Relaxed structures from a DFT study of SiHN(CH3)2 adsorbed on Ni/Si-terminated NiSi(010) (axes b < a < c)

They can include metastable forms and reference structures, such as a clean host or a free molecule. Learned potentials proposed many of the starting structures, and made any amorphous part.

A slab (C2H7NNi40Si41), relaxed in rev-vdW-DF2 with the first 32 atoms held:
91
Lattice="11.2008 0 0 -5.6004 10.3126 0 0 0 22.5" pbc="T T F"
Ni 1.742 0.04 6
Ni 7.342 0.04 6
Si -0.473 0.931 6
Si 5.128 0.931 6
Ni 1.058 2.618 6
Ni 6.659 2.618 6
Si 3.273 3.509 6
Si 8.873 3.509 6
Ni 1.742 5.196 6
Ni 7.343 5.196 6
Si -0.473 6.087 6
Si 5.128 6.087 6
Ni 1.058 7.774 6
Ni 6.659 7.774 6
Si -2.328 8.666 6
Si 3.273 8.666 6
Si 2.328 1.647 7.682
Si 7.928 1.647 7.682
Ni -1.058 2.538 7.682
Ni 4.542 2.538 7.682
Si 0.473 4.225 7.682
Si 6.073 4.225 7.682
Ni -1.742 5.117 7.682
Ni 3.858 5.117 7.682
Si -3.273 6.803 7.682
Si 2.328 6.803 7.682
Ni -1.058 7.695 7.682
Ni 4.542 7.695 7.682
Si 0.473 9.382 7.682
Si 6.073 9.382 7.682
Ni -1.742 10.273 7.682
Ni 3.858 10.273 7.682
Si 5.15 0.946 9.33
Ni 6.674 2.636 9.345
Si 3.259 3.537 9.33
Si -0.463 6.082 9.348
Si 5.149 6.071 9.333
Ni 6.647 7.782 9.341
Si -2.362 8.666 9.332
Si 3.259 8.685 9.34
Ni 1.719 0.048 9.382
Ni 7.354 0.054 9.371
Si -0.495 0.941 9.379
Ni 1.039 2.63 9.376
Si 8.892 3.505 9.374
Ni 1.744 5.213 9.358
Ni 7.358 5.206 9.357
Ni 1.066 7.782 9.383
Ni 4.522 7.664 10.947
Si 2.385 1.677 10.995
Ni 4.542 2.569 10.963
Si 0.452 4.228 11.039
Si 6.089 4.227 11.021
Ni -1.732 5.122 11.04
Ni 3.896 5.124 11.036
Ni -1.092 7.674 10.983
Si 6.04 9.332 11.048
Si 0.404 9.388 11.003
Ni -1.733 10.274 10.968
Si 7.929 1.65 11.054
Ni -1.093 2.535 11.129
Si -3.296 6.817 11.062
Si 2.361 6.796 11.071
Ni 3.873 10.272 11.102
Ni 1.818 0.062 12.458
Ni 7.236 0.093 12.535
Ni 1.113 2.656 12.54
Ni 0.993 7.813 12.512
Ni 6.622 2.657 12.571
Ni 1.749 5.205 12.583
Ni 7.347 5.234 12.585
Si -2.388 8.614 12.636
Si -0.313 0.903 12.688
Si 5.111 0.946 12.665
Si 3.251 3.465 12.689
Si 8.766 3.51 12.713
Si 5.235 6.014 12.687
Si -0.402 6.053 12.677
Ni 6.608 7.836 12.739
Si 3.102 8.661 12.669
Si 4.95 8.607 14.111
N 10.552 0.215 14.47
H 8.433 0.479 14.457
H 1.427 0.172 14.965
C 9.294 0.658 15.125
H 9.346 1.736 15.342
C 0.486 0.563 15.379
H 0.567 1.657 15.474
H 4.785 8.173 15.547
H 9.142 0.095 16.059
H 0.304 0.114 16.367

A slab (C2H7NNi40Si41), relaxed in rev-vdW-DF2 with the first 32 atoms held:
91
Lattice="11.2008 0 0 -5.6004 10.3126 0 0 0 22.5" pbc="T T F"
Ni 1.742 0.04 6
Ni 7.342 0.04 6
Si -0.473 0.931 6
Si 5.128 0.931 6
Ni 1.058 2.618 6
Ni 6.659 2.618 6
Si 3.273 3.509 6
Si 8.873 3.509 6
Ni 1.742 5.196 6
Ni 7.343 5.196 6
Si -0.473 6.087 6
Si 5.128 6.087 6
Ni 1.058 7.774 6
Ni 6.659 7.774 6
Si -2.328 8.666 6
Si 3.273 8.666 6
Si 2.328 1.647 7.682
Si 7.928 1.647 7.682
Ni -1.058 2.538 7.682
Ni 4.542 2.538 7.682
Si 0.473 4.225 7.682
Si 6.073 4.225 7.682
Ni -1.742 5.117 7.682
Ni 3.858 5.117 7.682
Si -3.273 6.803 7.682
Si 2.328 6.803 7.682
Ni -1.058 7.695 7.682
Ni 4.542 7.695 7.682
Si 0.473 9.382 7.682
Si 6.073 9.382 7.682
Ni -1.742 10.273 7.682
Ni 3.858 10.273 7.682
Si -0.443 0.94 9.343
Si 8.857 3.53 9.332
Ni 7.338 5.21 9.34
Si -0.472 6.088 9.338
Ni 1.046 7.781 9.328
Si 3.253 8.675 9.34
Ni 1.756 0.057 9.381
Ni 7.331 0.054 9.39
Si 5.114 0.928 9.372
Ni 1.086 2.635 9.4
Ni 6.645 2.626 9.36
Si 3.277 3.507 9.357
Ni 1.751 5.201 9.354
Si 5.129 6.083 9.351
Ni 6.65 7.783 9.354
Si -2.344 8.687 9.351
Si 7.981 1.685 11.011
Ni -1.047 2.568 10.975
Si 6.058 4.228 11.018
Si 0.443 4.286 11.028
Ni -1.743 5.132 11.03
Ni 3.863 5.105 11.039
Si 2.327 6.8 11.017
Ni -1.1 7.683 10.987
Ni 4.513 7.681 11
Si 0.443 9.33 11.017
Si 6.041 9.357 11.027
Ni 3.884 10.282 11.005
Si 2.379 1.664 11.096
Ni 4.528 2.521 11.051
Si -3.309 6.761 11.054
Ni -1.711 10.28 11.125
Ni 1.707 0.048 12.544
Ni 7.383 0.049 12.465
Ni 1.049 2.716 12.529
Si -0.387 0.957 12.616
Ni 6.686 2.67 12.609
Si 8.817 3.492 12.631
Ni 7.288 5.195 12.623
Ni 1.68 5.295 12.588
Ni 1.062 7.808 12.574
Ni 6.608 7.773 12.579
Si -2.458 8.586 12.627
Si 5.294 0.858 12.728
Si -0.462 6.116 12.711
Si 5.135 6.052 12.703
Si 3.212 8.626 12.662
Si 3.191 3.622 12.776
Si 5.057 3.076 14.127
H 2.601 1.175 14.381
N 4.723 1.21 14.549
C 3.39 0.878 15.092
H 6.757 1.005 15.16
H -2.288 10.111 15.29
C 5.755 0.713 15.505
H 5.207 3.594 15.536
H 0.105 9.929 15.569
H 3.233 1.434 16.032
H 5.567 1.152 16.496

A slab (C2H7NNi40Si41), relaxed in rev-vdW-DF2 with the first 32 atoms held:
91
Lattice="11.2008 0 0 -5.6004 10.3126 0 0 0 22.5" pbc="T T F"
Ni 1.742 0.04 6
Ni 7.342 0.04 6
Si -0.473 0.931 6
Si 5.128 0.931 6
Ni 1.058 2.618 6
Ni 6.659 2.618 6
Si 3.273 3.509 6
Si 8.873 3.509 6
Ni 1.742 5.196 6
Ni 7.343 5.196 6
Si -0.473 6.087 6
Si 5.128 6.087 6
Ni 1.058 7.774 6
Ni 6.659 7.774 6
Si -2.328 8.666 6
Si 3.273 8.666 6
Si 2.328 1.647 7.682
Si 7.928 1.647 7.682
Ni -1.058 2.538 7.682
Ni 4.542 2.538 7.682
Si 0.473 4.225 7.682
Si 6.073 4.225 7.682
Ni -1.742 5.117 7.682
Ni 3.858 5.117 7.682
Si -3.273 6.803 7.682
Si 2.328 6.803 7.682
Ni -1.058 7.695 7.682
Ni 4.542 7.695 7.682
Si 0.473 9.382 7.682
Si 6.073 9.382 7.682
Ni -1.742 10.273 7.682
Ni 3.858 10.273 7.682
Ni 1.737 0.054 9.345
Si 5.14 0.953 9.343
Si 8.856 3.489 9.347
Si -0.429 6.091 9.318
Ni 1.07 7.795 9.341
Si -2.335 8.687 9.334
Ni 7.36 0.046 9.364
Si -0.479 0.936 9.36
Ni 1.057 2.634 9.366
Ni 6.651 2.632 9.355
Si 3.278 3.515 9.362
Ni 1.764 5.202 9.365
Ni 7.324 5.194 9.394
Si 5.122 6.103 9.363
Ni 6.647 7.788 9.37
Si 3.291 8.668 9.367
Ni -1.721 5.098 10.937
Si 2.305 1.617 11.036
Si 7.94 1.633 11.038
Ni -1.078 2.521 11.041
Si -3.184 6.827 10.977
Si 2.323 6.813 11.022
Ni -1.039 7.701 10.962
Si 0.474 9.387 11.038
Si 6.053 9.388 11.033
Ni -1.714 10.298 10.996
Ni 4.501 2.547 11.071
Si 0.461 4.239 11.058
Si 6.048 4.194 11.074
Ni 3.881 5.138 11.078
Ni 4.511 7.688 11.108
Ni 3.882 10.264 11.07
Ni 7.424 5.243 12.482
Ni 6.785 7.84 12.501
Ni 1.758 0.046 12.573
Ni 7.319 0.072 12.588
Ni 0.997 2.628 12.573
Ni 6.684 2.634 12.589
Si 3.054 3.501 12.574
Si -0.495 6.034 12.644
Ni 0.987 7.767 12.575
Si -0.398 0.865 12.735
Si 5.19 0.906 12.692
Si 8.825 3.483 12.682
Ni 1.718 5.307 12.72
Si 5.327 6.126 12.654
Si -2.292 8.67 12.669
Si 3.168 8.671 12.769
Si 2.776 6.76 14.138
N 4.588 6.17 14.446
H 4.111 4.101 14.704
H 5.313 8.168 14.706
H 5.759 4.57 15.215
C 4.705 4.888 15.191
C 5.327 7.203 15.236
H 6.37 6.882 15.376
H 2.414 7.011 15.579
H 4.329 5.025 16.217
H 4.838 7.324 16.215

A slab (C2H7NNi40Si41), relaxed in rev-vdW-DF2 with the first 32 atoms held:
91
Lattice="11.2008 0 0 -5.6004 10.3126 0 0 0 22.5" pbc="T T F"
Ni 1.742 0.04 6
Ni 7.342 0.04 6
Si -0.473 0.931 6
Si 5.128 0.931 6
Ni 1.058 2.618 6
Ni 6.659 2.618 6
Si 3.273 3.509 6
Si 8.873 3.509 6
Ni 1.742 5.196 6
Ni 7.343 5.196 6
Si -0.473 6.087 6
Si 5.128 6.087 6
Ni 1.058 7.774 6
Ni 6.659 7.774 6
Si -2.328 8.666 6
Si 3.273 8.666 6
Si 2.328 1.647 7.682
Si 7.928 1.647 7.682
Ni -1.058 2.538 7.682
Ni 4.542 2.538 7.682
Si 0.473 4.225 7.682
Si 6.073 4.225 7.682
Ni -1.742 5.117 7.682
Ni 3.858 5.117 7.682
Si -3.273 6.803 7.682
Si 2.328 6.803 7.682
Ni -1.058 7.695 7.682
Ni 4.542 7.695 7.682
Si 0.473 9.382 7.682
Si 6.073 9.382 7.682
Ni -1.742 10.273 7.682
Ni 3.858 10.273 7.682
Si 5.156 0.941 9.316
Ni 1.034 2.622 9.341
Ni 6.664 2.629 9.345
Si 3.247 3.519 9.332
Si 8.858 3.523 9.348
Si -0.457 6.096 9.348
Si 5.145 6.095 9.335
Ni 6.651 7.791 9.337
Si -2.362 8.665 9.328
Ni 1.726 0.044 9.37
Ni 7.365 0.043 9.36
Si -0.48 0.903 9.377
Ni 1.744 5.217 9.369
Ni 7.336 5.221 9.399
Ni 1.077 7.791 9.383
Si 3.283 8.675 9.353
Ni -1.734 10.295 10.949
Si 7.943 1.607 11.042
Si 2.34 1.671 10.998
Ni -1.081 2.532 11.012
Ni 4.516 2.527 10.981
Si 0.435 4.219 11.016
Si 6.034 4.193 11.023
Ni -1.748 5.144 11.021
Ni 3.874 5.123 10.998
Ni -1.085 7.713 10.977
Ni 4.551 7.682 11.009
Si 0.434 9.411 11.007
Si 2.38 6.833 11.075
Si -3.292 6.877 11.09
Si 6.119 9.296 11.107
Ni 3.899 10.233 11.114
Ni 1.812 0.116 12.542
Ni 6.629 2.616 12.549
Ni 1.734 5.221 12.53
Ni 7.332 5.214 12.498
Ni 1.01 7.838 12.519
Ni 7.283 0.066 12.58
Si -0.332 0.948 12.609
Ni 1.081 2.676 12.556
Si 3.211 3.496 12.641
Si 8.759 3.476 12.632
Si -0.383 6.077 12.618
Si 5.136 0.886 12.684
Si 5.206 6.032 12.655
Si -2.294 8.714 12.669
Ni 6.772 7.849 12.814
Si 3.169 8.649 12.773
Si 4.338 7.343 14.368
N 5.988 7.976 14.803
H 5.359 10.001 14.975
H 6.749 6.013 15.156
C 5.991 9.276 15.505
H -4.186 9.681 15.547
C 6.762 7.01 15.622
H 3.633 6.974 15.652
H -3.393 7.346 15.691
H 5.609 9.157 16.536
H 6.339 6.938 16.642
